Relaxed surfaces of B14Se5 (Cm)

Miller indices refer to the conventional cell with roughly a = 7.2 Å, b = 9.4 Å, c = 6.9 Å, beta = 94.6°. A slab's termination, or an adsorbate's site, needn't be the most stable one. Unless it was free, the lattice is the bulk crystal's, which may come from another functional.

A (001) slab (28 B and 10 Se atoms), relaxed in r2SCAN+rVV10 with the first 13 atoms held:
38
Lattice="5.9361 0 0 -1.535 5.7343 0 0 0 26.5212" pbc="T T F"
Se 2.947 1.246 10.504
Se 0.442 3.169 10.504
B 4.333 5.645 10.459
Se 0.299 0.39 12.378
Se 3.67 2.207 14.143
Se 1.184 4.116 14.143
B 4.184 5.451 14.202
B 1.728 2.252 15.132
B 4.103 3.916 15.127
B 2.722 4.976 15.127
B 0.683 0.889 15.21
B 4.811 0.889 15.174
B -0.385 4.878 15.174
Se 3.957 2.584 6.943
Se 1.473 4.49 6.943
B 0.058 0.075 7.125
B 2.023 2.636 7.927
B 0.972 1.267 7.978
B 5.101 1.264 7.974
B 4.389 4.292 7.951
B -0.098 5.254 7.974
B 3.011 5.349 7.951
B 1.404 0.394 9.505
B 4.502 0.491 9.478
B 0.017 1.458 9.505
B 2.386 3.108 9.536
B -0.689 4.476 9.478
B 3.431 4.47 9.494
B 1.107 0.013 16.711
B 4.213 0.112 16.667
B -0.274 1.072 16.711
B 2.1 2.736 16.734
B -0.981 4.099 16.667
B 3.146 4.098 16.654
Se 2.647 0.865 17.709
Se 0.151 2.781 17.709
B 4.046 5.272 17.66
Se 4.037 5.259 19.61

A (001) slab (56 B and 20 Se atoms), relaxed in r2SCAN+rVV10 with the first 38 atoms held:
76
Lattice="7.2286 0 0 0 9.418 0 0 0 28.2868" pbc="T T F"
B 5.646 0 11.241
B 6.75 1.435 11.238
B 3.136 3.274 11.238
B 2.031 4.709 11.241
B 3.136 6.144 11.238
B 6.75 7.983 11.238
B 3.93 0 11.301
B 1.164 0.871 11.279
B 4.778 3.838 11.279
B 0.316 4.709 11.301
B 4.778 5.58 11.279
B 1.164 8.547 11.279
B 7.116 0 12.224
B 3.502 4.709 12.224
Se 2.783 1.579 12.27
Se 6.397 3.13 12.27
Se 6.397 6.288 12.27
Se 2.783 7.839 12.27
Se 0.492 0 14.143
Se 4.106 4.709 14.143
Se 3.985 1.567 15.909
Se 0.371 3.142 15.909
Se 0.371 6.276 15.909
Se 3.985 7.851 15.909
B 6.872 0 15.967
B 3.258 4.709 15.967
B 2.838 0 16.897
B 5.604 0.87 16.892
B 0.021 1.434 16.939
B 3.635 3.275 16.939
B 1.99 3.839 16.892
B 6.453 4.709 16.897
B 1.99 5.579 16.892
B 3.635 6.143 16.939
B 0.021 7.984 16.939
B 5.604 8.548 16.892
B 1.121 0 16.976
B 4.735 4.709 16.976
Se 0.093 0 6.794
B 0.115 0 8.737
Se 4.477 1.561 8.703
Se 0.847 3.132 8.702
Se 0.847 6.286 8.702
Se 4.477 7.857 8.703
B 3.723 4.709 8.942
B 3.316 0 9.698
B 6.085 0.867 9.716
B 0.501 1.423 9.74
B 4.119 3.257 9.746
B 2.46 3.832 9.712
B 6.955 4.709 9.69
B 2.46 5.586 9.712
B 4.119 6.161 9.746
B 0.501 7.995 9.74
B 6.085 8.551 9.716
B 1.601 0 9.755
B 5.225 4.709 9.752
B 5.158 0 18.426
B 6.265 1.454 18.43
B 2.654 3.282 18.437
B 1.554 4.709 18.423
B 2.654 6.136 18.437
B 6.265 7.964 18.43
B 3.428 0 18.504
B 0.69 0.876 18.483
B 4.294 3.842 18.478
B 7.067 4.709 18.495
B 4.294 5.576 18.478
B 0.69 8.542 18.483
B 6.65 0 19.247
B 3.029 4.709 19.446
Se 2.307 1.579 19.486
Se 5.907 3.145 19.485
Se 5.907 6.273 19.485
Se 2.307 7.839 19.486
Se 3.027 4.709 21.388

A (110) slab (28 B and 10 Se atoms), relaxed in r2SCAN+rVV10 with the first 12 atoms held:
38
Lattice="5.9361 0 0 -0.2935 7.2036 0 0 0 24.7846" pbc="T T F"
B 0.683 6.427 10.752
B 4.811 6.39 10.75
Se 2.947 1.708 10.859
B 0.018 0.708 11.013
Se 3.67 5.291 12.012
B 1.728 6.276 12.108
B 2.393 0.642 12.676
Se 0.442 1.606 12.779
B 4.103 6.183 13.77
Se 1.184 5.19 13.917
B 3.437 0.51 14.032
B 5.248 0.506 14.035
Se 2.051 1.836 6.993
B 3.488 0.687 7.495
Se 2.717 5.858 7.983
B 5.649 6.51 8.091
B 0.81 0.843 8.263
B 4.969 0.752 8.296
B 1.123 6.529 9.011
B 4.296 6.403 9.105
B 5.858 1.752 9.501
B -0.201 5.481 9.506
B 1.38 0.79 9.945
Se 0.41 3.633 10.009
B 4.512 0.718 10.067
B 5.546 6.179 14.725
B 2.739 6.103 14.84
B 4.322 1.435 15.262
B 4.2 5.158 15.298
B 5.764 0.489 15.671
B 2.988 0.385 15.762
Se 4.639 3.295 15.968
B 3.298 6.072 16.521
B 5.08 6.184 16.495
B 4.403 0.393 16.669
Se 1.396 1.068 16.789
B 0.626 6.238 17.292
Se 2.056 5.085 17.794

A (111) slab (42 B and 15 Se atoms), relaxed in r2SCAN+rVV10 with the first 22 atoms held:
57
Lattice="5.9361 0 0 1.2414 9.4424 0 0 0 26.8303" pbc="T T F"
Se 4.482 4.261 11.143
Se 4.253 8.889 11.318
Se 1.834 6.243 11.705
B 5.931 0.325 11.803
B 3.928 2.311 11.942
B 1.318 8.068 12.374
Se 1.976 3.015 12.609
B 5.792 9.081 12.611
B 2.685 9.18 12.567
B 0.847 1.379 12.94
B 4.972 1.384 12.94
B 6.346 8.05 13.897
B 2.218 8.077 13.92
B 1.399 0.344 14.221
Se 5.205 6.411 14.233
B 4.507 0.247 14.271
B 5.868 1.377 14.465
B 3.263 7.135 14.907
B 1.26 9.1 15.029
Se 2.947 0.546 15.512
Se 2.718 5.175 15.687
Se 6.235 2.528 16.073
Se 1.57 2.642 5.925
Se 4.545 3.625 7.058
B 1.55 4.051 7.45
B 5.017 5.527 7.886
B 1.634 2.447 7.963
Se 3.578 6.748 8.161
B 6.108 3.392 8.294
B 2.975 3.531 8.284
B 6.505 5.095 8.525
B 2.356 5.187 8.553
B 0.715 2.288 9.478
B 2.532 2.311 9.505
Se 5.504 0.668 9.856
B 6.049 3.957 9.921
B 2.917 4.096 9.878
B 1.461 5.122 10.085
B 3.562 1.406 10.534
B 1.557 3.351 10.644
B 5.641 6.052 16.182
B 3.63 8.045 16.302
B 5.73 4.343 16.778
B 1.158 5.484 16.935
B 4.264 5.336 16.962
Se 1.692 8.757 16.976
B 4.661 7.128 17.303
B 6.483 7.136 17.328
B 4.833 4.291 18.311
B 0.688 4.402 18.358
B 4.221 5.951 18.579
B 1.069 6.105 18.592
Se 3.604 2.729 18.712
B 5.558 6.968 18.799
B 2.166 3.942 19.014
B 5.638 5.471 19.328
Se 2.647 5.865 19.823
